Relaxed structures from a DFT study of Ti on Cu's site at the 1/2⟨110⟩ 60° dislocation in Cu (Fm-3m)

They can include metastable forms and reference structures, such as a clean host or a free molecule. Learned potentials proposed many of the starting structures, and made any amorphous part.

The defect in the dipole's cell (Cu629Ti), relaxed in PBEsol with the first 423 atoms held:
630
Lattice="38.3183 0 -0.6299 1.134 24.7042 0.6525 0 0 7.559" pbc="T T T"
Cu 37.302 9.267 -0.253
Cu 19.851 2.97 -0.183
Cu 34.447 11.239 -0.177
Cu 31.819 0.883 -0.057
Cu 24.316 2.868 -0.147
Cu 28.772 2.868 -0.083
Cu 25.798 4.902 -0.086
Cu 21.376 4.965 -0.121
Cu 16.905 5.121 -0.135
Cu 22.924 6.986 -0.073
Cu 27.272 6.958 -0.053
Cu 31.613 7.018 -0.056
Cu 18.603 7.118 -0.092
Cu 35.933 7.139 -0.117
Cu 33.022 9.123 -0.106
Cu 36.321 1.027 0.007
Cu 33.232 2.956 -0.027
Cu 37.722 3.107 0.033
Cu 30.205 4.933 -0.049
Cu 34.618 5.036 -0.019
Cu 1.882 7.311 0.271
Cu 34.638 21.572 0.59
Cu 36.044 23.65 0.636
Cu 2.519 1.179 0.718
Cu 0.779 5.183 0.729
Cu 37.773 19.651 0.664
Cu 39.147 21.733 0.676
Cu 3.948 3.23 0.837
Cu 36.519 17.538 0.844
Cu 7.054 1.239 0.867
Cu 38.01 13.446 0.908
Cu 16.083 1.089 0.986
Cu 11.574 1.232 0.953
Cu 8.514 3.272 1.002
Cu 5.376 5.264 1.049
Cu 36.582 11.314 0.997
Cu 35.155 15.408 1.004
Cu 22.087 2.905 1.091
Cu 26.544 2.857 1.143
Cu 17.604 3.058 1.067
Cu 13.071 3.241 1.051
Cu 19.151 5.034 1.129
Cu 14.624 5.216 1.125
Cu 9.965 5.306 1.124
Cu 38.073 7.225 1.056
Cu 35.164 9.186 1.094
Cu 33.741 13.292 1.095
Cu 29.57 0.842 1.157
Cu 34.068 0.947 1.237
Cu 31.001 2.902 1.207
Cu 23.59 4.921 1.154
Cu 28.002 4.907 1.194
Cu 32.408 4.977 1.225
Cu 20.756 7.04 1.176
Cu 25.098 6.959 1.198
Cu 29.444 6.98 1.209
Cu 33.777 7.071 1.185
Cu 16.478 7.215 1.163
Cu 8.213 7.37 1.197
Cu 12.332 7.409 1.169
Cu 30.876 9.075 1.191
Cu 13.807 9.441 1.219
Cu 9.595 9.493 1.25
Cu 32.311 11.181 1.15
Cu 35.471 3.026 1.258
Cu 36.843 5.107 1.274
Cu 5.38 9.435 1.33
Cu 6.79 11.538 1.327
Cu 15.279 11.455 1.26
Cu 11.032 11.574 1.276
Cu 8.23 13.638 1.325
Cu 12.496 13.624 1.302
Cu 9.696 15.72 1.333
Cu 13.987 15.659 1.337
Cu 6.839 17.767 1.347
Cu 3.883 19.775 1.335
Cu 2.234 23.81 1.326
Cu 4.005 7.338 1.35
Cu 2.533 11.462 1.442
Cu 3.964 13.57 1.393
Cu 1.111 15.571 1.445
Cu 5.401 15.675 1.358
Cu 2.503 17.683 1.365
Cu 11.186 17.778 1.36
Cu 8.288 19.837 1.367
Cu 12.703 19.811 1.406
Cu 5.296 21.849 1.355
Cu 9.753 21.882 1.421
Cu 6.732 23.905 1.412
Cu 1.119 9.351 1.524
Cu 14.21 21.822 1.469
Cu 15.713 23.815 1.548
Cu 11.227 23.913 1.505
Cu 0.26 1.11 1.93
Cu 35.528 19.575 1.856
Cu 36.899 21.653 1.904
Cu 33.785 23.576 1.852
Cu 38.3 23.733 1.927
Cu 1.669 3.186 1.986
Cu 38.663 17.619 2.031
Cu 4.785 1.219 2.052
Cu 9.318 1.248 2.18
Cu 13.827 1.177 2.232
Cu 6.231 3.251 2.2
Cu 3.078 5.236 2.17
Cu 38.716 11.397 2.162
Cu 37.29 15.494 2.156
Cu 34.39 17.446 2.242
Cu 19.851 2.97 2.336
Cu 15.343 3.156 2.32
Cu 10.794 3.279 2.294
Cu 37.302 9.267 2.267
Cu 34.447 11.239 2.343
Cu 35.876 13.363 2.262
Cu 24.316 2.868 2.373
Cu 28.772 2.868 2.437
Cu 25.798 4.902 2.434
Cu 21.376 4.965 2.399
Cu 16.905 5.121 2.384
Cu 7.662 5.286 2.365
Cu 12.299 5.29 2.387
Cu 22.924 6.986 2.447
Cu 18.603 7.118 2.427
Cu 35.933 7.139 2.403
Cu 14.389 7.326 2.424
Cu 10.282 7.41 2.438
Cu 33.022 9.123 2.414
Cu 31.819 0.883 2.463
Cu 36.321 1.027 2.526
Cu 33.232 2.956 2.492
Cu 30.205 4.933 2.47
Cu 34.618 5.036 2.501
Cu 27.272 6.958 2.466
Cu 31.613 7.018 2.463
Cu 6.117 7.343 2.503
Cu 15.915 9.339 2.473
Cu 7.49 9.461 2.54
Cu 11.7 9.499 2.49
Cu 13.156 11.537 2.525
Cu 37.722 3.107 2.552
Cu 4.665 11.505 2.634
Cu 8.911 11.566 2.556
Cu 6.098 13.609 2.611
Cu 10.362 13.648 2.569
Cu 7.548 15.706 2.6
Cu 11.843 15.705 2.593
Cu 4.669 17.732 2.61
Cu 13.359 17.744 2.632
Cu 9.011 17.784 2.611
Cu 1.675 19.72 2.579
Cu 6.086 19.815 2.609
Cu 10.493 19.836 2.647
Cu 3.066 21.799 2.589
Cu 7.524 21.876 2.647
Cu 4.482 23.87 2.623
Cu 3.256 9.406 2.669
Cu 1.828 13.517 2.715
Cu 3.254 15.63 2.651
Cu 11.98 21.866 2.709
Cu 8.982 23.918 2.724
Cu 1.882 7.311 2.79
Cu 13.468 23.881 2.791
Cu 34.638 21.572 3.11
Cu 2.519 1.179 3.238
Cu 0.779 5.183 3.249
Cu 37.773 19.651 3.183
Cu 39.147 21.733 3.195
Cu 36.044 23.65 3.156
Cu 7.054 1.239 3.387
Cu 3.948 3.23 3.357
Cu 38.01 13.446 3.427
Cu 36.519 17.538 3.364
Cu 16.083 1.089 3.505
Cu 11.574 1.232 3.472
Cu 8.514 3.272 3.521
Cu 36.582 11.314 3.517
Cu 35.155 15.408 3.524
Cu 22.087 2.905 3.61
Cu 17.604 3.058 3.587
Cu 13.071 3.241 3.571
Cu 19.151 5.034 3.649
Cu 14.624 5.216 3.644
Cu 5.376 5.264 3.569
Cu 9.965 5.306 3.644
Cu 38.073 7.225 3.576
Cu 35.164 9.186 3.614
Cu 33.741 13.292 3.615
Cu 29.57 0.842 3.676
Cu 26.544 2.857 3.662
Cu 31.001 2.902 3.727
Cu 23.59 4.921 3.674
Cu 28.002 4.907 3.713
Cu 32.408 4.977 3.744
Cu 20.756 7.04 3.696
Cu 25.098 6.959 3.718
Cu 29.444 6.98 3.729
Cu 33.777 7.071 3.705
Cu 16.478 7.215 3.683
Cu 8.213 7.37 3.717
Cu 12.332 7.409 3.689
Cu 30.876 9.075 3.711
Cu 13.807 9.441 3.739
Cu 32.311 11.181 3.669
Cu 34.068 0.947 3.757
Cu 35.471 3.026 3.777
Cu 36.843 5.107 3.793
Cu 5.38 9.435 3.849
Cu 9.595 9.493 3.769
Cu 6.79 11.538 3.847
Cu 15.279 11.455 3.779
Cu 11.032 11.574 3.796
Cu 8.23 13.638 3.844
Cu 12.496 13.624 3.822
Cu 2.234 23.81 3.846
Cu 4.005 7.338 3.87
Cu 3.964 13.57 3.913
Cu 5.401 15.675 3.878
Cu 9.696 15.72 3.853
Cu 13.987 15.659 3.857
Cu 2.503 17.683 3.885
Cu 6.839 17.767 3.866
Cu 11.186 17.778 3.88
Cu 3.883 19.775 3.854
Cu 8.288 19.837 3.887
Cu 12.703 19.811 3.925
Cu 5.296 21.849 3.875
Cu 9.753 21.882 3.941
Cu 6.732 23.905 3.932
Cu 1.119 9.351 4.043
Cu 2.533 11.462 3.961
Cu 1.111 15.571 3.965
Cu 14.21 21.822 3.989
Cu 11.227 23.913 4.024
Cu 15.713 23.815 4.068
Cu 0.26 1.11 4.449
Cu 35.528 19.575 4.376
Cu 36.899 21.653 4.424
Cu 33.785 23.576 4.372
Cu 38.3 23.733 4.447
Cu 1.669 3.186 4.505
Cu 38.663 17.619 4.55
Cu 4.785 1.219 4.571
Cu 9.318 1.248 4.7
Cu 6.231 3.251 4.719
Cu 3.078 5.236 4.69
Cu 38.716 11.397 4.681
Cu 37.29 15.494 4.676
Cu 13.827 1.177 4.751
Cu 15.343 3.156 4.84
Cu 10.794 3.279 4.814
Cu 37.302 9.267 4.786
Cu 35.876 13.363 4.781
Cu 34.39 17.446 4.762
Cu 24.316 2.868 4.892
Cu 19.851 2.97 4.856
Cu 21.376 4.965 4.919
Cu 16.905 5.121 4.904
Cu 7.662 5.286 4.885
Cu 12.299 5.29 4.907
Cu 18.603 7.118 4.947
Cu 35.933 7.139 4.922
Cu 14.389 7.326 4.943
Cu 33.022 9.123 4.934
Cu 34.447 11.239 4.862
Cu 31.819 0.883 4.982
Cu 36.321 1.027 5.046
Cu 28.772 2.868 4.956
Cu 33.232 2.956 5.012
Cu 25.798 4.902 4.953
Cu 30.205 4.933 4.99
Cu 34.618 5.036 5.02
Cu 22.924 6.986 4.966
Cu 27.272 6.958 4.986
Cu 31.613 7.018 4.983
Cu 6.117 7.343 5.022
Cu 10.282 7.41 4.958
Cu 15.915 9.339 4.992
Cu 11.7 9.499 5.01
Cu 13.156 11.537 5.045
Cu 37.722 3.107 5.072
Cu 7.49 9.461 5.06
Cu 8.911 11.566 5.076
Cu 6.098 13.609 5.131
Cu 10.362 13.648 5.089
Cu 7.548 15.706 5.12
Cu 11.843 15.705 5.113
Cu 4.669 17.732 5.129
Cu 9.011 17.784 5.13
Cu 1.675 19.72 5.099
Cu 6.086 19.815 5.129
Cu 3.066 21.799 5.109
Cu 4.482 23.87 5.142
Cu 3.256 9.406 5.188
Cu 4.665 11.505 5.153
Cu 1.828 13.517 5.234
Cu 3.254 15.63 5.17
Cu 13.359 17.744 5.151
Cu 10.493 19.836 5.167
Cu 7.524 21.876 5.167
Cu 11.98 21.866 5.229
Cu 8.982 23.918 5.244
Cu 1.882 7.311 5.31
Cu 13.468 23.881 5.311
Cu 34.638 21.571 5.63
Cu 37.773 19.651 5.703
Cu 39.147 21.733 5.715
Cu 36.044 23.65 5.675
Cu 2.519 1.179 5.758
Cu 0.779 5.183 5.768
Cu 7.054 1.239 5.907
Cu 3.948 3.23 5.877
Cu 38.01 13.446 5.947
Cu 36.519 17.538 5.883
Cu 16.083 1.089 6.025
Cu 11.574 1.232 5.992
Cu 8.514 3.272 6.041
Cu 36.582 11.314 6.036
Cu 35.155 15.408 6.043
Cu 22.087 2.905 6.13
Cu 17.604 3.058 6.107
Cu 13.071 3.241 6.09
Cu 5.376 5.264 6.088
Cu 38.073 7.225 6.096
Cu 35.164 9.186 6.133
Cu 33.741 13.292 6.134
Cu 29.57 0.842 6.196
Cu 26.544 2.857 6.182
Cu 31.001 2.902 6.247
Cu 23.59 4.921 6.194
Cu 28.002 4.907 6.233
Cu 19.151 5.034 6.168
Cu 14.624 5.216 6.164
Cu 9.965 5.306 6.164
Cu 20.756 7.04 6.215
Cu 25.098 6.959 6.237
Cu 29.444 6.98 6.249
Cu 33.777 7.071 6.224
Cu 16.478 7.215 6.202
Cu 8.213 7.37 6.236
Cu 12.332 7.409 6.209
Cu 30.876 9.075 6.231
Cu 32.311 11.181 6.189
Cu 34.068 0.947 6.277
Cu 35.471 3.026 6.297
Cu 32.408 4.977 6.264
Cu 36.843 5.107 6.313
Cu 13.807 9.441 6.258
Cu 9.595 9.493 6.289
Cu 15.279 11.455 6.299
Cu 11.032 11.574 6.316
Cu 12.496 13.624 6.342
Cu 4.005 7.338 6.389
Cu 5.38 9.435 6.369
Cu 6.79 11.538 6.367
Cu 3.964 13.57 6.433
Cu 8.23 13.638 6.364
Cu 5.401 15.675 6.397
Cu 9.696 15.72 6.373
Cu 13.987 15.659 6.377
Cu 2.503 17.683 6.404
Cu 6.839 17.767 6.386
Cu 11.186 17.778 6.4
Cu 3.883 19.775 6.374
Cu 8.288 19.837 6.406
Cu 12.703 19.811 6.445
Cu 5.296 21.849 6.395
Cu 2.234 23.81 6.365
Cu 2.533 11.462 6.481
Cu 1.111 15.571 6.484
Cu 14.21 21.822 6.509
Cu 9.753 21.882 6.461
Cu 6.732 23.905 6.452
Cu 11.227 23.913 6.544
Cu 1.119 9.351 6.563
Cu 15.713 23.815 6.588
Cu 35.528 19.575 6.895
Cu 36.899 21.653 6.944
Cu 33.785 23.576 6.892
Cu 0.26 1.11 6.969
Cu 1.669 3.186 7.025
Cu 38.3 23.733 6.966
Cu 4.785 1.219 7.091
Cu 38.663 17.619 7.07
Cu 9.318 1.248 7.22
Cu 6.231 3.251 7.239
Cu 3.078 5.236 7.209
Cu 38.716 11.397 7.201
Cu 37.29 15.494 7.196
Cu 13.827 1.177 7.271
Cu 10.794 3.279 7.334
Cu 35.876 13.363 7.301
Cu 34.39 17.446 7.281
Cu 15.343 3.156 7.359
Cu 7.662 5.286 7.405
Cu 12.299 5.29 7.426
Cu 6.117 7.343 7.542
Cu 14.389 7.326 7.463
Cu 10.282 7.41 7.478
Cu 15.915 9.339 7.512
Cu 11.7 9.499 7.53
Cu 7.49 9.461 7.58
Cu 13.156 11.537 7.565
Cu 8.911 11.566 7.595
Cu 10.362 13.648 7.61
Cu 7.548 15.706 7.64
Cu 11.843 15.705 7.633
Cu 4.669 17.732 7.649
Cu 1.675 19.72 7.619
Cu 6.086 19.815 7.648
Cu 3.066 21.799 7.628
Cu 3.256 9.406 7.708
Cu 4.665 11.505 7.673
Cu 6.098 13.609 7.651
Cu 3.254 15.63 7.69
Cu 13.359 17.744 7.671
Cu 9.011 17.784 7.651
Cu 10.493 19.836 7.686
Cu 7.524 21.876 7.688
Cu 11.98 21.866 7.75
Cu 4.482 23.87 7.662
Cu 1.828 13.517 7.754
Cu 8.982 23.918 7.763
Cu 13.468 23.881 7.83
Cu 18.336 0.992 -0.263
Cu 27.322 0.825 -0.157
Cu 22.831 0.856 -0.23
Cu 30.177 11.138 -0.064
Cu 31.608 13.243 -0.092
Cu 24.434 9.026 -0.037
Cu 28.73 9.038 -0.048
Cu 20.152 9.135 -0.045
Cu 25.912 11.088 -0.016
Cu 21.646 11.158 -0.004
Cu 23.116 13.183 0.029
Cu 27.362 13.175 -0.008
Cu 28.782 15.282 0.004
Cu 30.162 17.398 0.032
Cu 24.573 15.215 0.074
Cu 26.027 17.312 0.15
Cu 21.813 17.378 0.154
Cu 24.026 19.518 0.211
Cu 28.646 19.456 0.194
Cu 25.531 21.483 0.272
Cu 22.472 23.558 0.326
Cu 33.238 19.516 0.431
Cu 30.078 21.493 0.374
Cu 26.996 23.499 0.386
Cu 31.522 23.529 0.523
Cu 20.584 0.915 1.006
Cu 25.077 0.827 1.059
Cu 26.583 9.017 1.22
Cu 22.289 9.066 1.22
Cu 18.027 9.229 1.212
Cu 28.045 11.103 1.225
Cu 29.483 13.205 1.218
Cu 30.896 15.308 1.21
Cu 32.275 17.403 1.163
Cu 23.778 11.104 1.253
Cu 19.52 11.245 1.256
Cu 25.246 13.143 1.284
Cu 20.995 13.263 1.295
Cu 16.75 13.467 1.299
Cu 26.684 15.234 1.306
Cu 22.465 15.288 1.332
Cu 18.236 15.479 1.343
Cu 23.92 17.352 1.395
Cu 28.093 17.371 1.364
Cu 19.747 17.494 1.409
Cu 15.514 17.684 1.38
Cu 26.358 19.441 1.434
Cu 21.702 19.51 1.431
Cu 17.152 19.687 1.429
Cu 30.937 19.484 1.525
Cu 23.227 21.524 1.521
Cu 18.7 21.658 1.49
Cu 27.798 21.474 1.564
Cu 24.733 23.515 1.609
Cu 20.216 23.631 1.574
Cu 32.363 21.518 1.747
Cu 29.254 23.506 1.704
Cu 22.832 0.853 2.29
Cu 18.335 0.995 2.257
Cu 27.323 0.826 2.363
Cu 31.61 13.242 2.428
Cu 33.023 15.343 2.382
Cu 24.433 9.028 2.483
Cu 28.73 9.037 2.472
Cu 20.152 9.136 2.474
Cu 25.916 11.073 2.505
Cu 30.177 11.137 2.456
Cu 21.646 11.161 2.515
Cu 17.398 11.349 2.516
Cu 23.118 13.196 2.548
Cu 27.365 13.168 2.514
Cu 28.787 15.278 2.524
Cu 18.872 13.359 2.557
Cu 14.626 13.561 2.56
Cu 24.574 15.242 2.579
Cu 20.35 15.371 2.6
Cu 16.118 15.581 2.601
Cu 25.992 17.334 2.632
Cu 30.186 17.398 2.552
Cu 21.847 17.392 2.651
Cu 17.637 17.599 2.651
Cu 24.029 19.472 2.691
Cu 28.651 19.461 2.714
Cu 19.411 19.597 2.691
Cu 14.918 19.762 2.68
Cu 16.449 21.75 2.742
Cu 25.517 21.474 2.791
Cu 20.962 21.565 2.759
Cu 22.463 23.576 2.845
Cu 17.964 23.725 2.822
Cu 30.082 21.495 2.893
Cu 26.992 23.499 2.906
Cu 33.241 19.516 2.951
Cu 31.524 23.529 3.043
Cu 20.584 0.914 3.532
Cu 25.077 0.827 3.58
Cu 26.583 9.015 3.744
Cu 22.288 9.067 3.74
Cu 18.028 9.23 3.731
Cu 28.045 11.103 3.746
Cu 29.484 13.205 3.74
Cu 30.896 15.309 3.73
Cu 32.277 17.404 3.692
Cu 23.778 11.106 3.772
Cu 19.52 11.245 3.775
Cu 25.245 13.151 3.787
Cu 20.995 13.263 3.813
Cu 16.751 13.466 3.819
Cu 26.684 15.24 3.814
Cu 28.091 17.37 3.849
Cu 22.463 15.287 3.854
Cu 18.235 15.478 3.863
Cu 23.919 17.346 3.894
Cu 19.747 17.491 3.899
Cu 15.514 17.684 3.906
Cu 17.151 19.687 3.948
Cu 26.36 19.442 3.951
Cu 21.705 19.51 3.95
Cu 30.935 19.482 4.044
Cu 23.223 21.535 4.014
Cu 18.701 21.657 4.011
Cu 27.802 21.475 4.082
Cu 24.732 23.514 4.133
Cu 20.216 23.631 4.094
Cu 29.256 23.506 4.223
Cu 32.361 21.517 4.267
Cu 22.831 0.855 4.81
Cu 18.336 0.992 4.777
Cu 27.323 0.825 4.883
Cu 31.609 13.243 4.948
Cu 33.02 15.343 4.902
Cu 24.434 9.026 5.002
Cu 28.731 9.038 4.992
Cu 20.152 9.136 4.994
Cu 25.912 11.089 5.022
Cu 30.177 11.138 4.976
Cu 21.645 11.159 5.034
Cu 17.398 11.348 5.036
Cu 27.362 13.176 5.035
Cu 28.782 15.283 5.046
Cu 23.116 13.185 5.067
Cu 18.87 13.356 5.077
Cu 14.626 13.56 5.08
Cu 24.573 15.224 5.087
Cu 20.342 15.361 5.12
Cu 16.115 15.58 5.121
Cu 26.027 17.319 5.113
Cu 21.813 17.375 5.147
Cu 30.161 17.399 5.074
Cu 17.659 17.599 5.17
Cu 24.033 19.526 5.167
Cu 28.643 19.457 5.236
Cu 19.411 19.593 5.211
Cu 14.921 19.762 5.2
Cu 25.534 21.483 5.31
Cu 20.963 21.561 5.282
Cu 16.45 21.75 5.262
Cu 17.964 23.724 5.341
Cu 30.077 21.492 5.413
Cu 26.997 23.499 5.427
Cu 22.471 23.559 5.366
Cu 33.238 19.515 5.47
Cu 31.522 23.528 5.563
Cu 20.585 0.91 6.049
Cu 25.076 0.827 6.1
Cu 30.895 15.309 6.249
Cu 32.269 17.403 6.207
Cu 26.582 9.021 6.26
Cu 22.289 9.067 6.258
Cu 18.025 9.225 6.251
Cu 23.778 11.102 6.292
Cu 28.045 11.103 6.265
Cu 19.514 11.235 6.295
Cu 20.985 13.244 6.333
Cu 25.24 13.157 6.314
Cu 29.482 13.207 6.259
Cu 16.751 13.467 6.339
Cu 26.669 15.254 6.339
Cu 22.45 15.264 6.373
Cu 18.234 15.48 6.382
Ti 23.934 17.389 6.423
Cu 28.067 17.377 6.388
Cu 19.764 17.492 6.433
Cu 15.52 17.685 6.422
Cu 26.303 19.415 6.474
Cu 21.735 19.492 6.469
Cu 17.152 19.687 6.468
Cu 23.239 21.513 6.545
Cu 18.703 21.655 6.53
Cu 30.934 19.481 6.564
Cu 27.792 21.462 6.602
Cu 20.217 23.63 6.613
Cu 24.732 23.515 6.651
Cu 29.255 23.503 6.743
Cu 32.36 21.517 6.786
Cu 33.02 15.343 7.421
Cu 17.398 11.349 7.556
Cu 18.87 13.358 7.597
Cu 14.626 13.56 7.599
Cu 20.343 15.363 7.64
Cu 16.116 15.581 7.64
Cu 17.659 17.599 7.69
Cu 19.412 19.594 7.729
Cu 14.921 19.762 7.72
Cu 20.964 21.564 7.795
Cu 16.45 21.75 7.781
Cu 17.964 23.724 7.861
